Relaxed structures from a DFT study of interstitial N at the 1/2⟨110⟩ edge dislocation in Ni (Fm-3m)

They can include metastable forms and reference structures, such as a clean host or a free molecule. Learned potentials proposed many of the starting structures, and made any amorphous part.

The defect in the dipole's cell (NNi744, net moment 475.8 μB), relaxed in RPBE with the first 496 atoms held:
745
Lattice="39.1815 0 0 0.065 24.6281 2.177 0 0 8.7077" pbc="T T T"
Ni 5.108 1.244 0.644
Ni 7.734 1.296 0.631
Ni 10.379 1.299 0.629
Ni 13.014 1.258 0.639
Ni 28.683 6.847 0.636
Ni 23.668 6.92 0.636
Ni 26.174 6.865 0.636
Ni 31.193 6.863 0.636
Ni 33.701 6.915 0.635
Ni 21.172 7.009 0.636
Ni 36.202 7.001 0.634
Ni 18.698 7.128 0.649
Ni 38.684 7.111 0.64
Ni 26.06 0.731 0.725
Ni 23.46 0.802 0.715
Ni 20.858 0.911 0.698
Ni 18.248 1.038 0.679
Ni 15.633 1.165 0.658
Ni 1.95 7.242 0.672
Ni 16.267 7.271 0.694
Ni 4.35 7.377 0.751
Ni 13.881 7.39 0.792
Ni 6.726 7.414 0.866
Ni 9.112 7.386 0.933
Ni 11.504 7.396 0.901
Ni 17.029 3.124 1.344
Ni 3.725 3.226 1.322
Ni 14.4 3.247 1.309
Ni 6.372 3.305 1.284
Ni 9.052 3.316 1.261
Ni 11.738 3.307 1.273
Ni 25.069 15.135 1.347
Ni 24.807 2.797 1.403
Ni 27.382 2.752 1.409
Ni 29.956 2.751 1.409
Ni 22.227 2.881 1.39
Ni 19.637 2.994 1.37
Ni 1.107 3.103 1.352
Ni 24.971 8.947 1.364
Ni 27.45 8.913 1.356
Ni 29.931 8.911 1.356
Ni 22.498 9.021 1.375
Ni 20.04 9.131 1.393
Ni 0.614 9.246 1.412
Ni 17.6 9.268 1.424
Ni 22.64 15.215 1.405
Ni 20.211 15.354 1.45
Ni 3.046 9.382 1.454
Ni 15.171 9.404 1.471
Ni 5.475 9.473 1.51
Ni 12.743 9.474 1.529
Ni 17.768 15.489 1.479
Ni 15.308 15.595 1.495
Ni 7.874 15.692 1.512
Ni 10.355 15.694 1.513
Ni 12.835 15.663 1.506
Ni 7.901 9.487 1.557
Ni 10.321 9.48 1.565
Ni 7.706 5.32 1.839
Ni 10.4 5.315 1.826
Ni 4.979 5.29 1.928
Ni 13.115 5.297 1.888
Ni 18.449 5.08 2.047
Ni 2.304 5.186 2.016
Ni 15.824 5.208 1.991
Ni 26.131 4.813 2.101
Ni 28.675 4.793 2.104
Ni 31.219 4.811 2.102
Ni 23.583 4.872 2.093
Ni 33.765 4.868 2.095
Ni 21.026 4.964 2.076
Ni 36.318 4.956 2.081
Ni 38.884 5.065 2.058
Ni 23.775 11.042 2.103
Ni 26.235 10.99 2.083
Ni 28.695 10.974 2.074
Ni 21.322 11.14 2.126
Ni 23.938 17.223 2.092
Ni 6.521 23.87 2.143
Ni 9.123 23.899 2.14
Ni 11.729 23.88 2.143
Ni 18.88 11.273 2.152
Ni 16.441 11.41 2.183
Ni 4.22 11.498 2.208
Ni 13.998 11.509 2.219
Ni 6.668 11.551 2.242
Ni 21.547 17.353 2.184
Ni 19.109 17.493 2.223
Ni 16.632 17.608 2.233
Ni 6.608 17.737 2.232
Ni 11.627 17.743 2.233
Ni 14.134 17.693 2.233
Ni 9.118 17.758 2.233
Ni 24.772 23.355 2.228
Ni 22.154 23.455 2.208
Ni 19.539 23.582 2.188
Ni 16.931 23.709 2.169
Ni 14.329 23.814 2.152
Ni 9.111 11.559 2.261
Ni 11.552 11.55 2.251
Ni 16.941 1.103 2.846
Ni 3.801 1.199 2.83
Ni 14.324 1.217 2.825
Ni 6.419 1.277 2.813
Ni 9.055 1.302 2.806
Ni 11.7 1.285 2.81
Ni 29.938 6.85 2.813
Ni 24.92 6.888 2.813
Ni 27.428 6.852 2.813
Ni 32.447 6.885 2.813
Ni 22.418 6.961 2.812
Ni 34.953 6.954 2.812
Ni 19.931 7.065 2.817
Ni 37.446 7.053 2.812
Ni 0.732 7.174 2.829
Ni 17.476 7.196 2.843
Ni 25.035 13.074 2.814
Ni 22.589 13.151 2.85
Ni 27.362 0.712 2.904
Ni 24.76 0.761 2.898
Ni 22.16 0.853 2.884
Ni 19.554 0.973 2.865
Ni 3.156 7.313 2.882
Ni 15.07 7.342 2.914
Ni 20.15 13.279 2.883
Ni 17.709 13.417 2.911
Ni 15.26 13.531 2.935
Ni 7.85 19.805 2.942
Ni 10.393 19.809 2.942
Ni 12.938 19.773 2.947
Ni 5.539 7.412 2.986
Ni 12.693 7.405 3.028
Ni 5.42 13.593 2.951
Ni 7.882 13.627 2.967
Ni 10.342 13.628 2.97
Ni 12.802 13.6 2.956
Ni 20.642 19.477 3.014
Ni 18.051 19.599 2.978
Ni 15.489 19.701 2.958
Ni 7.917 7.398 3.088
Ni 10.31 7.385 3.107
Ni 23.295 19.355 3.089
Ni 7.709 3.316 3.446
Ni 10.396 3.313 3.439
Ni 18.335 3.058 3.535
Ni 2.413 3.166 3.515
Ni 15.718 3.189 3.505
Ni 5.044 3.275 3.48
Ni 13.074 3.287 3.467
Ni 26.21 8.926 3.536
Ni 28.69 8.908 3.532
Ni 31.171 8.923 3.536
Ni 23.733 8.979 3.546
Ni 28.669 2.746 3.586
Ni 23.518 2.835 3.574
Ni 26.095 2.769 3.584
Ni 20.934 2.935 3.558
Ni 21.267 9.072 3.56
Ni 18.818 9.197 3.583
Ni 1.832 9.315 3.608
Ni 16.385 9.34 3.623
Ni 23.854 15.164 3.553
Ni 21.427 15.282 3.606
Ni 18.992 15.424 3.644
Ni 6.55 21.832 3.638
Ni 11.697 21.841 3.638
Ni 14.274 21.78 3.647
Ni 9.123 21.859 3.636
Ni 4.26 9.437 3.658
Ni 13.957 9.45 3.677
Ni 6.689 9.487 3.714
Ni 9.111 9.482 3.743
Ni 11.531 9.481 3.729
Ni 16.54 15.546 3.665
Ni 14.072 15.634 3.678
Ni 6.633 15.678 3.686
Ni 9.115 15.697 3.69
Ni 11.595 15.683 3.687
Ni 22.068 21.431 3.714
Ni 19.453 21.563 3.685
Ni 16.857 21.684 3.663
Ni 24.708 21.325 3.751
Ni 9.055 5.318 4.001
Ni 11.751 5.312 4.023
Ni 6.346 5.315 4.052
Ni 14.48 5.262 4.12
Ni 19.742 5.019 4.241
Ni 37.598 5.008 4.248
Ni 0.997 5.125 4.218
Ni 17.145 5.144 4.201
Ni 3.63 5.245 4.156
Ni 25.125 17.199 4.21
Ni 24.858 4.838 4.275
Ni 27.404 4.798 4.28
Ni 29.947 4.797 4.28
Ni 32.491 4.835 4.277
Ni 22.306 4.915 4.263
Ni 35.04 4.909 4.266
Ni 25.005 11.011 4.269
Ni 27.465 10.979 4.253
Ni 22.548 11.086 4.291
Ni 20.1 11.204 4.315
Ni 17.661 11.343 4.344
Ni 22.747 17.28 4.322
Ni 5.222 23.839 4.325
Ni 15.63 23.765 4.337
Ni 7.821 23.89 4.318
Ni 10.426 23.895 4.318
Ni 13.029 23.852 4.323
Ni 5.444 11.532 4.402
Ni 12.774 11.536 4.413
Ni 15.22 11.467 4.377
Ni 7.89 11.559 4.431
Ni 10.331 11.557 4.436
Ni 20.335 17.426 4.386
Ni 17.874 17.554 4.407
Ni 12.881 17.723 4.41
Ni 15.385 17.654 4.41
Ni 7.863 17.752 4.409
Ni 10.373 17.755 4.41
Ni 26.086 23.325 4.412
Ni 23.463 23.399 4.395
Ni 20.846 23.517 4.375
Ni 18.234 23.647 4.355
Ni 18.248 1.038 5.032
Ni 5.109 1.244 4.998
Ni 15.633 1.165 5.012
Ni 7.734 1.296 4.985
Ni 10.379 1.299 4.983
Ni 13.014 1.258 4.993
Ni 28.683 6.847 4.99
Ni 23.668 6.92 4.989
Ni 26.174 6.865 4.99
Ni 31.193 6.863 4.99
Ni 33.701 6.915 4.989
Ni 21.172 7.009 4.99
Ni 36.202 7.001 4.988
Ni 18.698 7.128 5.003
Ni 38.684 7.111 4.994
Ni 1.95 7.242 5.026
Ni 16.267 7.271 5.048
Ni 23.811 13.104 5.009
Ni 26.257 13.056 4.975
Ni 21.369 13.211 5.044
Ni 26.06 0.731 5.079
Ni 23.46 0.802 5.069
Ni 20.858 0.911 5.052
Ni 4.35 7.376 5.105
Ni 13.881 7.39 5.146
Ni 18.93 13.349 5.075
Ni 16.486 13.479 5.1
Ni 6.651 13.615 5.137
Ni 9.112 13.63 5.148
Ni 11.572 13.618 5.142
Ni 14.032 13.571 5.123
Ni 14.212 19.741 5.128
Ni 16.768 19.653 5.144
Ni 6.578 19.788 5.12
Ni 9.122 19.812 5.119
Ni 11.665 19.796 5.121
Ni 6.726 7.414 5.22
Ni 21.957 19.413 5.221
Ni 19.341 19.54 5.171
Ni 9.112 7.386 5.287
Ni 11.504 7.395 5.255
Ni 24.656 19.314 5.321
Ni 6.372 3.305 5.638
Ni 9.051 3.316 5.615
Ni 11.738 3.307 5.626
Ni 22.227 2.881 5.744
Ni 19.637 2.994 5.724
Ni 1.107 3.103 5.706
Ni 17.029 3.124 5.698
Ni 3.725 3.226 5.675
Ni 14.4 3.247 5.663
Ni 24.971 8.947 5.717
Ni 27.45 8.913 5.71
Ni 29.931 8.911 5.71
Ni 22.498 9.021 5.729
Ni 20.04 9.131 5.746
Ni 25.069 15.135 5.701
Ni 24.807 2.797 5.757
Ni 27.382 2.752 5.762
Ni 29.956 2.751 5.763
Ni 0.614 9.246 5.765
Ni 17.6 9.268 5.778
Ni 3.046 9.382 5.808
Ni 15.171 9.404 5.825
Ni 22.64 15.215 5.758
Ni 20.211 15.354 5.804
Ni 17.768 15.489 5.833
Ni 15.308 15.595 5.849
Ni 18.153 21.625 5.85
Ni 15.564 21.736 5.831
Ni 12.985 21.815 5.818
Ni 7.837 21.851 5.813
Ni 10.41 21.855 5.814
Ni 5.475 9.473 5.864
Ni 7.901 9.487 5.911
Ni 10.321 9.48 5.919
Ni 12.743 9.474 5.883
Ni 7.874 15.692 5.866
Ni 10.355 15.694 5.867
Ni 12.835 15.663 5.86
Ni 23.384 21.371 5.908
Ni 20.758 21.497 5.875
Ni 7.706 5.32 6.193
Ni 10.4 5.315 6.18
Ni 13.115 5.297 6.241
Ni 15.824 5.208 6.345
Ni 4.98 5.29 6.282
Ni 23.583 4.872 6.447
Ni 33.765 4.868 6.449
Ni 21.026 4.964 6.43
Ni 36.318 4.956 6.435
Ni 18.449 5.08 6.401
Ni 38.884 5.065 6.412
Ni 2.304 5.186 6.37
Ni 26.235 10.99 6.437
Ni 28.695 10.974 6.428
Ni 23.938 17.223 6.446
Ni 26.131 4.813 6.455
Ni 28.675 4.793 6.458
Ni 31.219 4.811 6.456
Ni 23.775 11.042 6.457
Ni 21.322 11.14 6.479
Ni 18.88 11.273 6.506
Ni 16.441 11.41 6.537
Ni 21.547 17.353 6.537
Ni 19.539 23.582 6.542
Ni 16.931 23.709 6.523
Ni 14.329 23.814 6.506
Ni 6.521 23.87 6.497
Ni 9.123 23.899 6.494
Ni 11.729 23.88 6.496
Ni 4.22 11.498 6.562
Ni 13.998 11.509 6.572
Ni 6.668 11.551 6.596
Ni 9.111 11.559 6.614
Ni 11.552 11.55 6.605
Ni 19.109 17.493 6.577
Ni 16.632 17.608 6.587
Ni 6.608 17.737 6.586
Ni 11.627 17.743 6.587
Ni 14.134 17.693 6.587
Ni 9.118 17.758 6.587
Ni 24.772 23.355 6.582
Ni 22.154 23.455 6.562
Ni 22.16 0.853 7.238
Ni 19.554 0.973 7.219
Ni 16.941 1.103 7.2
Ni 3.801 1.199 7.184
Ni 14.324 1.217 7.179
Ni 6.419 1.277 7.167
Ni 9.056 1.302 7.16
Ni 11.699 1.285 7.164
Ni 29.938 6.85 7.167
Ni 24.92 6.888 7.167
Ni 27.428 6.852 7.167
Ni 32.447 6.885 7.167
Ni 22.418 6.961 7.166
Ni 34.953 6.954 7.166
Ni 19.931 7.065 7.171
Ni 37.446 7.053 7.167
Ni 0.732 7.174 7.183
Ni 17.476 7.196 7.197
Ni 3.156 7.313 7.236
Ni 25.035 13.074 7.168
Ni 22.589 13.151 7.204
Ni 20.15 13.279 7.237
Ni 27.362 0.712 7.258
Ni 24.76 0.761 7.252
Ni 15.07 7.342 7.268
Ni 5.539 7.412 7.34
Ni 17.709 13.417 7.265
Ni 15.26 13.531 7.289
Ni 5.42 13.593 7.305
Ni 7.882 13.627 7.321
Ni 10.342 13.628 7.324
Ni 12.802 13.6 7.31
Ni 18.051 19.599 7.332
Ni 15.489 19.701 7.312
Ni 7.85 19.805 7.296
Ni 10.393 19.809 7.296
Ni 12.938 19.773 7.301
Ni 7.917 7.398 7.442
Ni 12.694 7.405 7.382
Ni 23.294 19.354 7.442
Ni 20.642 19.477 7.368
Ni 10.31 7.385 7.461
Ni 5.044 3.275 7.834
Ni 7.709 3.316 7.8
Ni 10.396 3.314 7.793
Ni 13.074 3.287 7.821
Ni 28.669 2.746 7.94
Ni 23.518 2.835 7.928
Ni 26.095 2.769 7.938
Ni 20.934 2.935 7.912
Ni 18.335 3.058 7.889
Ni 2.413 3.167 7.869
Ni 15.718 3.19 7.859
Ni 26.21 8.926 7.89
Ni 28.69 8.908 7.886
Ni 31.171 8.923 7.89
Ni 23.733 8.979 7.9
Ni 21.267 9.072 7.914
Ni 18.818 9.197 7.937
Ni 23.854 15.164 7.907
Ni 1.832 9.315 7.962
Ni 16.385 9.34 7.977
Ni 4.26 9.437 8.012
Ni 13.957 9.45 8.031
Ni 21.427 15.282 7.961
Ni 18.992 15.424 7.998
Ni 16.54 15.546 8.019
Ni 14.072 15.634 8.032
Ni 6.633 15.678 8.04
Ni 9.115 15.697 8.045
Ni 11.595 15.683 8.042
Ni 19.453 21.563 8.038
Ni 16.857 21.684 8.016
Ni 6.55 21.832 7.992
Ni 11.697 21.841 7.992
Ni 14.274 21.78 8.001
Ni 9.123 21.859 7.99
Ni 6.689 9.487 8.068
Ni 9.111 9.482 8.098
Ni 11.531 9.481 8.083
Ni 24.707 21.325 8.105
Ni 22.068 21.431 8.067
Ni 6.346 5.315 8.406
Ni 9.054 5.318 8.355
Ni 11.751 5.312 8.377
Ni 3.63 5.245 8.51
Ni 14.48 5.262 8.474
Ni 24.858 4.838 8.629
Ni 27.404 4.798 8.634
Ni 29.947 4.797 8.635
Ni 32.491 4.835 8.631
Ni 22.306 4.915 8.617
Ni 35.04 4.909 8.62
Ni 19.742 5.019 8.595
Ni 37.598 5.008 8.602
Ni 0.997 5.125 8.572
Ni 17.145 5.144 8.556
Ni 25.005 11.011 8.623
Ni 27.465 10.979 8.608
Ni 22.548 11.086 8.645
Ni 25.125 17.2 8.564
Ni 20.1 11.204 8.669
Ni 17.661 11.343 8.698
Ni 15.22 11.467 8.731
Ni 22.747 17.28 8.676
Ni 20.335 17.426 8.74
Ni 23.463 23.399 8.749
Ni 20.846 23.517 8.729
Ni 18.234 23.647 8.709
Ni 5.222 23.839 8.679
Ni 15.63 23.765 8.691
Ni 7.821 23.89 8.672
Ni 10.426 23.895 8.672
Ni 13.029 23.852 8.677
Ni 5.444 11.532 8.757
Ni 12.774 11.536 8.767
Ni 7.89 11.559 8.785
Ni 10.331 11.557 8.79
Ni 17.874 17.554 8.761
Ni 12.881 17.723 8.764
Ni 15.385 17.654 8.764
Ni 7.863 17.752 8.763
Ni 10.373 17.755 8.764
Ni 26.086 23.325 8.766
Ni 26.258 13.056 9.329
Ni 23.811 13.104 9.363
Ni 21.369 13.211 9.398
Ni 18.93 13.349 9.429
Ni 16.486 13.479 9.454
Ni 6.651 13.615 9.491
Ni 9.112 13.63 9.502
Ni 11.572 13.618 9.496
Ni 14.032 13.571 9.477
Ni 19.341 19.54 9.525
Ni 14.212 19.741 9.482
Ni 16.768 19.653 9.498
Ni 6.578 19.788 9.475
Ni 9.121 19.812 9.473
Ni 11.665 19.796 9.475
Ni 21.957 19.413 9.576
Ni 24.656 19.314 9.675
Ni 20.758 21.497 10.229
Ni 18.153 21.625 10.204
Ni 15.564 21.736 10.185
Ni 12.985 21.815 10.173
Ni 7.837 21.851 10.168
Ni 10.41 21.855 10.168
Ni 23.384 21.371 10.262
Ni 28.663 0.707 0.728
Ni 31.266 0.73 0.724
Ni 33.863 0.801 0.712
Ni 36.463 0.907 0.694
Ni 39.069 1.026 0.678
Ni 2.496 1.145 0.662
Ni 32.528 2.795 1.403
Ni 35.105 2.877 1.39
Ni 37.69 2.984 1.372
Ni 32.41 8.939 1.363
Ni 34.887 9.007 1.374
Ni 37.351 9.114 1.386
Ni 32.323 15.109 1.352
Ni 34.762 15.192 1.418
Ni 37.2 15.331 1.46
Ni 0.465 15.465 1.477
Ni 2.923 15.578 1.492
Ni 5.395 15.654 1.504
Ni 28.693 17.219 1.936
Ni 26.309 17.204 1.981
Ni 31.071 17.193 1.99
Ni 31.154 10.982 2.083
Ni 33.616 11.024 2.104
Ni 36.074 11.117 2.125
Ni 38.521 11.248 2.146
Ni 33.424 17.177 2.081
Ni 1.778 11.388 2.175
Ni 35.86 17.333 2.171
Ni 38.351 17.465 2.201
Ni 1.621 17.59 2.229
Ni 4.109 17.679 2.23
Ni 27.401 23.31 2.24
Ni 30.045 23.308 2.238
Ni 32.674 23.351 2.225
Ni 35.29 23.458 2.197
Ni 37.907 23.581 2.181
Ni 1.328 23.694 2.167
Ni 3.926 23.799 2.154
Ni 1.193 1.089 2.849
Ni 27.477 13.048 2.788
Ni 29.916 13.043 2.789
Ni 32.358 13.052 2.817
Ni 29.964 0.714 2.905
Ni 32.564 0.762 2.898
Ni 35.162 0.851 2.879
Ni 37.766 0.967 2.863
Ni 34.809 13.117 2.854
Ni 37.258 13.246 2.882
Ni 0.514 13.397 2.908
Ni 2.962 13.515 2.93
Ni 36.913 19.547 2.944
Ni 5.311 19.762 2.946
Ni 0.241 19.587 2.967
Ni 2.774 19.687 2.954
Ni 34.08 19.346 3.093
Ni 26.019 19.294 3.191
Ni 28.71 19.288 3.223
Ni 31.402 19.29 3.182
Ni 38.988 3.044 3.54
Ni 33.649 8.968 3.546
Ni 26.279 15.123 3.499
Ni 28.697 15.122 3.479
Ni 31.114 15.112 3.502
Ni 31.241 2.769 3.584
Ni 33.816 2.832 3.575
Ni 36.396 2.928 3.558
Ni 36.121 9.056 3.557
Ni 38.576 9.176 3.574
Ni 33.536 15.119 3.555
Ni 35.98 15.201 3.617
Ni 38.415 15.406 3.645
Ni 3.982 21.767 3.647
Ni 1.687 15.53 3.664
Ni 4.156 15.622 3.676
N 35.646 18.467 3.678
Ni 35.366 21.479 3.702
Ni 38.012 21.584 3.687
Ni 1.409 21.674 3.662
Ni 27.377 21.293 3.783
Ni 30.057 21.291 3.781
Ni 32.713 21.331 3.755
Ni 27.5 17.216 4.123
Ni 29.887 17.211 4.13
Ni 32.252 17.191 4.22
Ni 29.924 10.976 4.254
Ni 32.386 10.999 4.271
Ni 34.846 11.064 4.293
Ni 37.299 11.18 4.313
Ni 0.558 11.322 4.337
Ni 2.63 23.751 4.339
Ni 2.998 11.449 4.368
Ni 34.602 17.154 4.386
Ni 37.093 17.415 4.408
Ni 0.368 17.541 4.405
Ni 2.857 17.639 4.407
Ni 5.357 17.712 4.408
Ni 28.723 23.305 4.418
Ni 31.355 23.33 4.413
Ni 33.974 23.404 4.392
Ni 36.602 23.521 4.368
Ni 39.217 23.645 4.355
Ni 36.462 0.903 5.046
Ni 39.068 1.024 5.032
Ni 2.497 1.147 5.017
Ni 28.698 13.045 4.962
Ni 31.14 13.05 4.979
Ni 33.587 13.082 5.016
Ni 28.661 0.709 5.083
Ni 31.265 0.731 5.08
Ni 33.865 0.797 5.066
Ni 36.034 13.176 5.053
Ni 38.473 13.331 5.074
Ni 1.736 13.462 5.097
Ni 4.19 13.56 5.117
Ni 1.502 19.641 5.14
Ni 4.04 19.729 5.127
Ni 38.158 19.555 5.183
Ni 35.452 19.426 5.27
Ni 27.37 19.29 5.394
Ni 30.05 19.287 5.393
Ni 32.707 19.312 5.351
Ni 35.105 2.876 5.743
Ni 37.69 2.983 5.726
Ni 32.411 8.941 5.718
Ni 34.887 9.008 5.728
Ni 37.351 9.114 5.741
Ni 27.49 15.123 5.66
Ni 29.91 15.119 5.663
Ni 32.338 15.128 5.706
Ni 32.529 2.794 5.757
Ni 34.767 15.166 5.791
Ni 37.194 15.337 5.812
Ni 0.456 15.475 5.832
Ni 2.92 15.58 5.847
Ni 2.697 21.724 5.832
Ni 5.267 21.804 5.819
Ni 5.394 15.654 5.857
Ni 26.038 21.302 5.947
Ni 34.029 21.375 5.902
Ni 36.692 21.496 5.861
Ni 0.122 21.627 5.851
Ni 28.715 21.293 5.965
Ni 31.379 21.31 5.953
Ni 26.311 17.204 6.335
Ni 28.697 17.219 6.291
Ni 31.083 17.196 6.348
Ni 31.155 10.985 6.438
Ni 33.617 11.028 6.46
Ni 36.074 11.119 6.481
Ni 38.519 11.254 6.501
Ni 1.777 11.389 6.529
Ni 33.456 17.214 6.484
Ni 35.288 23.449 6.549
Ni 37.905 23.575 6.534
Ni 1.334 23.699 6.525
Ni 3.927 23.8 6.509
Ni 35.865 17.314 6.603
Ni 38.311 17.484 6.583
Ni 1.611 17.592 6.583
Ni 4.105 17.679 6.584
Ni 27.4 23.311 6.594
Ni 30.037 23.315 6.596
Ni 32.668 23.358 6.581
Ni 27.477 13.048 7.141
Ni 29.918 13.044 7.142
Ni 35.163 0.849 7.233
Ni 37.764 0.964 7.215
Ni 1.19 1.085 7.201
Ni 32.364 13.064 7.172
Ni 34.811 13.125 7.218
Ni 37.253 13.261 7.239
Ni 29.966 0.712 7.258
Ni 32.566 0.757 7.25
Ni 0.513 13.4 7.262
Ni 2.962 13.515 7.284
Ni 0.22 19.588 7.326
Ni 2.768 19.687 7.309
Ni 5.309 19.762 7.3
Ni 34.12 19.349 7.444
Ni 36.812 19.463 7.354
Ni 26.018 19.294 7.544
Ni 28.711 19.288 7.578
Ni 31.396 19.29 7.553
Ni 28.698 15.122 7.832
Ni 31.242 2.767 7.938
Ni 33.816 2.831 7.928
Ni 36.396 2.927 7.912
Ni 38.987 3.043 7.893
Ni 33.65 8.97 7.9
Ni 36.121 9.057 7.911
Ni 38.576 9.178 7.928
Ni 26.28 15.123 7.852
Ni 31.118 15.114 7.855
Ni 33.547 15.148 7.924
Ni 35.98 15.259 7.983
Ni 38.417 15.408 8.001
Ni 1.69 15.528 8.016
Ni 4.157 15.621 8.029
Ni 35.372 21.427 8.039
Ni 37.992 21.555 8.024
Ni 1.405 21.672 8.018
Ni 3.981 21.767 8.002
Ni 27.376 21.293 8.137
Ni 30.053 21.294 8.14
Ni 32.724 21.322 8.101
Ni 27.502 17.216 8.477
Ni 29.891 17.209 8.482
Ni 29.924 10.975 8.607
Ni 32.386 11.001 8.625
Ni 34.846 11.068 8.648
Ni 32.267 17.185 8.58
Ni 37.298 11.185 8.666
Ni 0.558 11.321 8.691
Ni 2.999 11.448 8.721
Ni 34.651 17.273 8.696
Ni 33.984 23.392 8.742
Ni 36.597 23.514 8.714
Ni 39.208 23.634 8.705
Ni 2.629 23.75 8.693
Ni 37.087 17.413 8.751
Ni 0.374 17.536 8.752
Ni 2.859 17.638 8.759
Ni 5.358 17.712 8.761
Ni 28.721 23.306 8.773
Ni 31.361 23.324 8.765
Ni 28.697 13.044 9.315
Ni 31.137 13.045 9.33
Ni 33.587 13.087 9.37
Ni 36.034 13.189 9.405
Ni 38.476 13.327 9.426
Ni 1.738 13.459 9.45
Ni 4.191 13.559 9.471
Ni 35.494 19.428 9.509
Ni 38.126 19.528 9.489
Ni 1.497 19.638 9.491
Ni 4.039 19.728 9.48
Ni 27.37 19.289 9.747
Ni 30.051 19.286 9.747
Ni 32.773 19.303 9.668
Ni 27.489 15.122 10.014
Ni 29.903 15.116 10.014
Ni 36.686 21.515 10.199
Ni 0.105 21.613 10.199
Ni 2.693 21.721 10.185
Ni 5.266 21.804 10.173
Ni 26.038 21.302 10.301
Ni 28.717 21.291 10.319
Ni 31.4 21.296 10.297
Ni 34.057 21.366 10.251
